Relaxed point defects in Zn2TaN3 (Cmc21)

Each is one defect in a periodic cell, named by the atoms that it adds and removes. Nearby atoms may have rearranged, and its site needn't be the most stable one. Unless it was free, the lattice is the bulk crystal's, which may come from another functional.

One interstitial O atom (N36OTa12Zn24, charge -2), loosely relaxed in r2SCAN:
73
Lattice="-9.7975 0 0 -4.8988 8.5997 0 0 0 -10.7527" pbc="T T T"
Zn -3.147 3.727 -10.733
Zn -8.165 6.62 -10.722
Zn -1.974 0.715 -10.524
O -10.837 2.3 -10.052
N -4.992 0.891 -8.79
N -8.357 0.989 -8.795
N -4.922 6.586 -8.822
N -6.439 3.829 -8.73
N -3.326 3.805 -8.702
N -9.712 3.919 -8.702
N -8.281 6.712 -8.708
N -11.413 6.753 -8.732
N -1.747 0.73 -8.395
Ta -9.982 1.896 -8.277
Zn -6.7 1.937 -8.1
Ta -4.881 4.734 -8.102
Zn -11.458 4.82 -8.109
Zn -8.078 4.812 -8.055
Ta -9.829 7.63 -8.095
Zn -13.069 7.713 -8.103
Zn -3.282 1.904 -8.011
Zn -6.608 7.487 -7.906
N -9.853 2.026 -6.191
N -6.503 1.916 -6.076
N -11.416 4.823 -6.069
N -4.903 4.832 -6.114
N -13.179 7.626 -6.077
N -9.817 7.723 -6.107
N -3.389 1.91 -5.975
N -8.19 4.807 -6.035
N -6.487 7.582 -5.894
Ta -9.814 3.893 -5.554
Zn -8.186 0.956 -5.504
Zn -1.696 0.948 -5.387
Ta -4.96 0.991 -5.416
Zn -6.602 3.797 -5.359
Zn -3.207 3.81 -5.364
Zn -11.528 6.689 -5.381
Ta -4.904 6.682 -5.387
Zn -8.156 6.655 -5.299
N -9.795 3.845 -3.597
N -8.172 0.919 -3.496
N -4.927 0.89 -3.44
N -4.896 6.6 -3.399
N -11.379 6.713 -3.36
N -1.573 0.978 -3.339
N -6.466 3.849 -3.335
N -3.328 3.826 -3.335
N -8.248 6.711 -3.292
Ta -9.704 1.949 -2.946
Zn -6.624 1.933 -2.7
Zn -3.187 1.917 -2.673
Ta -4.885 4.739 -2.709
Zn -11.453 4.796 -2.717
Ta -9.82 7.631 -2.731
Zn -13.019 7.694 -2.697
Zn -6.598 7.718 -2.669
Zn -8.13 4.797 -2.64
N -9.324 2.23 -1.158
N -9.843 7.694 -0.753
N -3.435 1.845 -0.666
N -6.466 1.915 -0.686
N -11.374 4.793 -0.699
N -4.865 4.842 -0.733
N -13.165 7.644 -0.673
N -8.203 4.773 -0.627
N -6.502 7.602 -0.639
Zn -8.179 0.989 -0.085
Ta -4.98 0.95 -0.032
Ta -9.841 3.833 -0.02
Zn -6.6 3.803 -0.013
Zn -11.531 6.658 -0.007
Ta -4.92 6.703 -0.049

One interstitial O atom (N36OTa12Zn24), loosely relaxed in r2SCAN:
73
Lattice="-9.7975 0 0 -4.8988 8.5997 0 0 0 -10.7527" pbc="T T T"
Zn -3.193 3.787 -10.749
O -1.165 1.358 -9.548
N -4.902 0.914 -8.831
N -9.73 3.8 -8.802
N -4.906 6.649 -8.821
N -8.188 0.99 -8.697
N -3.309 3.84 -8.724
N -6.433 3.866 -8.735
N -11.357 6.732 -8.734
N -8.233 6.709 -8.736
N -1.687 0.916 -8.224
Ta -9.73 1.935 -8.112
Zn -6.547 1.968 -8.065
Zn -11.453 4.82 -8.092
Zn -8.078 4.825 -8.064
Ta -4.869 4.78 -8.127
Ta -9.784 7.646 -8.13
Zn -13 7.685 -8.064
Zn -3.328 1.998 -7.958
Zn -6.58 7.557 -7.99
N -9.77 2.029 -6.088
N -11.362 4.806 -6.067
N -4.886 4.853 -6.146
N -9.791 7.728 -6.147
N -6.457 1.93 -6.042
N -8.197 4.787 -6.047
N -13.132 7.641 -6.045
N -6.466 7.629 -5.962
N -3.356 1.932 -5.939
Ta -9.791 3.899 -5.455
Zn -8.102 0.948 -5.418
Ta -4.925 0.984 -5.414
Zn -1.671 0.958 -5.398
Zn -6.572 3.816 -5.365
Zn -3.194 3.852 -5.379
Zn -11.485 6.685 -5.377
Zn -8.131 6.672 -5.37
Ta -4.888 6.708 -5.425
N -9.794 3.814 -3.482
N -4.93 0.886 -3.436
N -8.192 0.969 -3.397
N -3.318 3.883 -3.356
N -4.88 6.623 -3.443
N -8.257 6.699 -3.353
N -1.569 0.977 -3.333
N -6.451 3.861 -3.334
N -11.373 6.723 -3.346
Ta -9.75 1.928 -2.856
Zn -3.256 1.975 -2.8
Zn -6.582 7.628 -2.793
Zn -6.585 1.955 -2.68
Zn -11.465 4.822 -2.681
Zn -8.111 4.813 -2.683
Ta -4.879 4.773 -2.72
Ta -9.804 7.629 -2.733
Zn -13.009 7.698 -2.684
N -9.7 2.022 -0.911
N -3.389 1.934 -0.756
N -6.478 1.909 -0.656
N -11.344 4.763 -0.652
N -8.24 4.761 -0.66
N -4.87 4.86 -0.733
N -13.136 7.644 -0.659
N -6.482 7.568 -0.737
N -9.797 7.727 -0.747
Zn -1.712 0.914 -0.628
Ta -4.906 0.996 -0.069
Ta -9.789 3.823 -0.056
Ta -4.91 6.728 -0.06
Zn -8.129 0.951 0.001
Zn -6.582 3.808 -0.002
Zn -11.486 6.667 -0.001
Zn -8.124 6.661 -0.002

One interstitial O atom (N36OTa12Zn24, charge +2), loosely relaxed in r2SCAN:
73
Lattice="-9.7975 0 0 -4.8988 8.5997 0 0 0 -10.7527" pbc="T T T"
Zn -8.139 0.9 -10.715
Zn -6.584 3.802 -10.714
Zn -11.504 6.694 -10.715
Zn -8.128 6.667 -10.725
Zn -1.354 0.818 -10.588
Zn -3.15 4.168 -10.567
N -4.893 0.882 -8.753
N -9.783 3.754 -8.819
N -4.91 6.623 -8.816
N -8.222 0.967 -8.704
N -6.45 3.844 -8.698
N -11.384 6.711 -8.711
N -8.226 6.696 -8.714
N -1.546 0.973 -8.634
N -3.31 3.862 -8.641
Ta -9.757 1.91 -8.068
Ta -4.905 4.779 -8.069
Ta -9.795 7.609 -8.098
Zn -6.576 1.941 -8.041
Zn -3.219 1.933 -8.029
Zn -11.419 4.819 -8.017
Zn -8.106 4.81 -8.037
Zn -6.593 7.646 -8.028
Zn -13.02 7.67 -8.023
N -9.76 1.995 -6.095
N -4.899 4.858 -6.093
N -9.793 7.694 -6.123
N -6.475 1.916 -6.032
N -3.313 1.907 -6.004
N -11.327 4.784 -6.02
N -8.21 4.762 -6.016
N -13.138 7.626 -6.004
N -6.471 7.606 -6.016
Ta -4.915 0.971 -5.47
Zn -8.088 0.927 -5.353
Zn -1.644 0.913 -5.441
Zn -3.196 3.838 -5.441
Ta -9.776 3.855 -5.395
Zn -11.482 6.674 -5.358
Ta -4.905 6.712 -5.379
Zn -6.576 3.796 -5.34
Zn -8.12 6.665 -5.348
N -4.931 0.873 -3.503
N -1.488 0.935 -3.409
N -9.775 3.756 -3.409
N -3.281 3.894 -3.403
N -4.912 6.602 -3.387
N -8.203 0.964 -3.322
N -6.435 3.832 -3.309
N -11.361 6.726 -3.333
N -8.243 6.71 -3.316
Zn -3.145 1.946 -3.139
Ta -9.76 1.891 -2.739
Zn -6.555 1.924 -2.688
Ta -4.863 4.74 -2.714
Zn -11.445 4.824 -2.698
Zn -8.081 4.813 -2.67
Ta -9.802 7.64 -2.73
Zn -13.015 7.666 -2.669
Zn -6.587 7.667 -2.676
N -3.665 1.768 -1.271
N -9.783 1.983 -0.744
N -11.327 4.812 -0.666
N -4.871 4.815 -0.712
N -9.843 7.731 -0.713
N -6.509 1.889 -0.611
N -8.211 4.764 -0.642
N -13.165 7.616 -0.642
N -6.495 7.649 -0.643
O -3.113 2.044 -0.063
Ta -4.992 0.951 -0.013
Ta -9.777 3.856 -0.041
Ta -4.931 6.696 -0.04

One interstitial O atom (N36OTa12Zn24, charge -1, atomic moments summing to 0.8 μB), loosely relaxed in r2SCAN:
73
Lattice="-9.7975 0 0 -4.8988 8.5997 0 0 0 -10.7527" pbc="T T T"
Ta -9.888 3.725 -10.733
Zn -3.206 3.724 -10.726
Zn -6.636 3.781 -10.748
Zn -11.516 6.63 -10.75
O -10.948 2.129 -9.798
N -4.929 0.915 -8.835
N -8.307 1.014 -8.762
N -4.92 6.627 -8.827
N -3.328 3.849 -8.699
N -9.703 3.919 -8.701
N -6.443 3.853 -8.729
N -8.258 6.725 -8.747
N -11.392 6.77 -8.733
Ta -9.862 1.972 -8.154
Zn -6.634 1.952 -8.101
Zn -11.457 4.848 -8.093
Ta -4.89 4.769 -8.105
Zn -13.047 7.724 -8.093
Ta -9.802 7.652 -8.124
N -1.715 0.841 -8.006
Zn -3.315 1.977 -7.993
Zn -8.07 4.845 -8.048
Zn -6.603 7.519 -8.001
N -6.493 1.927 -6.075
N -9.779 2.062 -6.104
N -11.397 4.827 -6.061
N -4.903 4.849 -6.12
N -13.158 7.634 -6.068
N -9.803 7.734 -6.139
N -8.19 4.813 -6.028
N -3.408 1.951 -5.937
N -6.485 7.59 -5.949
Zn -8.135 0.947 -5.463
Zn -1.711 0.951 -5.466
Ta -9.803 3.93 -5.485
Ta -4.96 0.991 -5.418
Zn -6.594 3.808 -5.358
Zn -3.204 3.85 -5.363
Zn -11.509 6.698 -5.375
Ta -4.902 6.701 -5.407
Zn -8.149 6.676 -5.333
N -8.19 0.923 -3.455
N -9.809 3.815 -3.521
N -4.952 0.869 -3.44
N -1.598 0.945 -3.403
N -4.901 6.601 -3.42
N -6.475 3.84 -3.329
N -3.333 3.855 -3.338
N -11.384 6.696 -3.343
N -8.262 6.683 -3.315
Ta -9.764 1.896 -2.938
Zn -3.234 1.932 -2.79
Zn -6.625 1.93 -2.691
Ta -4.9 4.745 -2.711
Zn -11.467 4.79 -2.67
Ta -9.821 7.614 -2.73
Zn -13.021 7.678 -2.691
Zn -6.598 7.652 -2.747
Zn -8.146 4.778 -2.633
N -9.607 2.008 -1.061
N -3.416 1.876 -0.764
N -6.494 1.885 -0.671
N -4.9 4.837 -0.73
N -13.156 7.613 -0.668
N -6.509 7.582 -0.688
N -9.836 7.693 -0.749
N -11.379 4.731 -0.641
N -8.297 4.686 -0.618
Zn -1.697 0.904 -0.408
Zn -8.173 0.947 -0.056
Ta -4.939 0.965 -0.075
Ta -4.928 6.701 -0.062
Zn -8.165 6.589 -0.007

One interstitial O atom (N36OTa12Zn24, charge +1, atomic moments summing to 0.8 μB), loosely relaxed in r2SCAN:
73
Lattice="-9.7975 0 0 -4.8988 8.5997 0 0 0 -10.7527" pbc="T T T"
O -1.246 1.27 -9.459
N -4.91 0.901 -8.839
N -9.747 3.77 -8.811
N -8.255 6.69 -8.762
N -4.924 6.657 -8.819
N -8.206 0.985 -8.691
N -3.304 3.823 -8.729
N -6.433 3.859 -8.733
N -11.376 6.724 -8.738
N -1.714 0.886 -8.203
Ta -9.716 1.937 -8.087
Zn -6.557 1.968 -8.063
Zn -11.463 4.816 -8.081
Zn -8.084 4.803 -8.069
Ta -4.868 4.777 -8.135
Ta -9.805 7.632 -8.136
Zn -13.01 7.672 -8.057
Zn -3.431 2.002 -7.953
Zn -6.635 7.453 -7.954
N -4.878 4.864 -6.158
N -9.788 7.731 -6.157
N -9.745 2.031 -6.087
N -11.349 4.801 -6.064
N -8.188 4.796 -6.053
N -6.441 1.927 -6.045
N -3.325 1.926 -5.967
N -13.124 7.645 -6.041
N -6.464 7.649 -5.987
Zn -8.078 0.947 -5.39
Ta -4.91 0.98 -5.42
Zn -1.653 0.967 -5.367
Zn -6.561 3.819 -5.369
Ta -9.775 3.904 -5.445
Zn -3.186 3.853 -5.382
Zn -11.478 6.679 -5.372
Zn -8.137 6.679 -5.366
Ta -4.878 6.715 -5.429
N -9.781 3.818 -3.471
N -4.871 6.633 -3.454
N -4.919 0.892 -3.447
N -8.189 0.98 -3.378
N -3.312 3.888 -3.368
N -11.364 6.729 -3.35
N -8.241 6.711 -3.359
N -1.557 0.993 -3.327
N -6.436 3.865 -3.344
Ta -9.742 1.939 -2.831
Zn -3.253 1.987 -2.797
Zn -6.568 7.64 -2.79
Zn -6.574 1.964 -2.685
Zn -11.462 4.829 -2.686
Zn -8.088 4.823 -2.696
Ta -4.871 4.781 -2.728
Ta -9.795 7.634 -2.739
Zn -12.998 7.702 -2.682
N -9.731 2.017 -0.868
N -3.391 1.948 -0.751
N -9.797 7.732 -0.754
N -6.481 1.912 -0.658
N -11.338 4.773 -0.657
N -8.224 4.767 -0.672
N -4.872 4.868 -0.737
N -13.138 7.647 -0.656
N -6.477 7.593 -0.735
Zn -1.721 0.934 -0.643
Ta -4.911 0.999 -0.08
Ta -9.778 3.844 -0.07
Ta -4.911 6.733 -0.065
Zn -8.123 0.95 -0.012
Zn -6.572 3.812 -0.012
Zn -3.191 3.807 -0.009
Zn -11.487 6.672 -0.012
Zn -8.122 6.669 -0.035
